Relaxed structures: Cmcm Gd3NbO7(100) on Fd-3m La2Zr2O7(110)

1 cell of Gd3NbO7(100) on 1 of La2Zr2O7(110), with [001] along [1-10]; the film is strained by +2.3% and +1.5% in the plane and +0.0% along its normal. The learned potential PET-MAD placed the film on the substrate, for up to three pairs of terminations. DFT then relaxed up to 6 Å on each side of the interface, with the rest of the substrate held and the rest of the film rigid, and the same atoms of each slab alone.

The strained slab of Cmcm Gd3NbO7(100) alone (30 Gd, 10 Nb and 70 O atoms), relaxed in r2SCAN+rVV10:
110
Lattice="7.6252 0 0 0 10.7837 0 0 0 32" pbc="T T F"
O 3.995 5.147 6.527
Gd 5.836 0.715 6.841
Gd 3.163 6.955 6.863
O 0.043 10.277 6.867
O 3.976 10.455 6.986
O 5.738 2.405 8.112
O 4.685 7.912 8.103
O 1.885 6.108 8.318
Gd 4.198 4.089 8.409
O 2.124 9.052 8.498
O 2.169 3.133 8.722
Nb 4.046 9.647 8.716
Nb 0.327 9.787 8.654
O 5.935 10.391 8.779
Gd 0.38 4.484 8.911
O 5.964 5.278 8.957
O 7.499 8.292 9.711
O 0.542 0.403 9.838
O 3.79 0.298 10.041
Gd 5.951 1.474 10.269
Gd 5.688 6.964 10.317
Gd 2.001 7.28 10.275
O 3.97 8.5 10.402
Gd 2.171 1.916 10.521
O 7.566 3.046 10.719
O 0.535 5.655 10.816
O 3.598 5.68 10.846
O 4.356 3 10.865
O 5.865 0.345 12.225
O 2.082 3.628 12.25
Nb 3.972 4.376 12.196
O 5.874 5.054 12.239
O 5.956 8.241 12.221
Gd 3.913 9.794 12.194
O 2.074 0.43 12.258
Nb 0.139 4.366 12.284
O 1.974 8.39 12.284
Gd 0.124 9.718 12.539
O 7.491 2.961 13.582
O 0.452 5.745 13.576
O 3.78 5.688 13.745
O 4.15 3.035 13.764
Gd 2.006 1.818 13.981
Gd 5.921 6.882 13.975
Gd 5.819 1.5 14.217
Gd 2.105 7.215 14.214
O 0.341 0.287 14.435
O 7.593 8.413 14.448
O 3.676 0.358 14.616
O 4.266 8.348 14.625
Gd 3.95 4.378 15.691
Nb 3.911 9.733 15.912
O 5.893 2.82 15.957
O 2.054 3.008 15.955
O 5.869 5.704 15.955
O 2.076 5.892 15.953
O 2.052 9.041 15.951
Nb 0.097 9.756 15.994
O 5.865 10.455 15.956
Gd 0.137 4.338 16.212
O 0.452 0.354 17.292
O 7.491 8.353 17.298
O 3.78 0.296 17.461
O 4.15 8.427 17.479
Gd 5.921 1.49 17.691
Gd 2.006 7.21 17.697
Gd 2.105 1.823 17.93
Gd 5.819 6.892 17.933
O 7.593 3.021 18.164
O 0.341 5.679 18.151
O 4.266 2.956 18.34
O 3.676 5.75 18.332
Gd 3.95 9.769 19.406
Nb 3.911 4.341 19.628
O 5.869 0.312 19.671
O 2.076 0.5 19.669
O 2.052 3.649 19.667
Nb 0.097 4.364 19.709
O 5.865 5.064 19.671
O 5.893 8.212 19.673
O 2.054 8.4 19.671
Gd 0.137 9.73 19.928
O 0.539 5.716 21.047
O 4.313 3.022 21.1
O 7.418 3.03 21.061
O 3.711 5.653 21.182
Gd 1.936 1.848 21.447
Gd 5.969 6.825 21.403
Gd 2.114 7.241 21.606
O 0.256 0.304 21.723
Gd 5.832 1.451 21.661
O 7.576 8.424 21.847
O 4.296 8.313 21.99
O 3.646 0.417 22.145
O 2.13 3.365 22.961
Gd 4.153 4.229 22.954
O 5.973 5.503 23.096
O 2.078 9.065 23.128
Nb 4.062 9.691 23.205
Gd 0.402 4.634 23.407
Nb 0.146 9.801 23.36
O 5.872 10.405 23.382
O 5.618 2.579 23.578
O 2.036 6.23 23.694
O 0.705 0.521 24.351
O 0.087 8.608 24.825
Gd 2.059 7.878 24.969
O 3.838 9.153 24.989
Gd 6.878 1.915 25.096
O 0.117 3.687 25.303
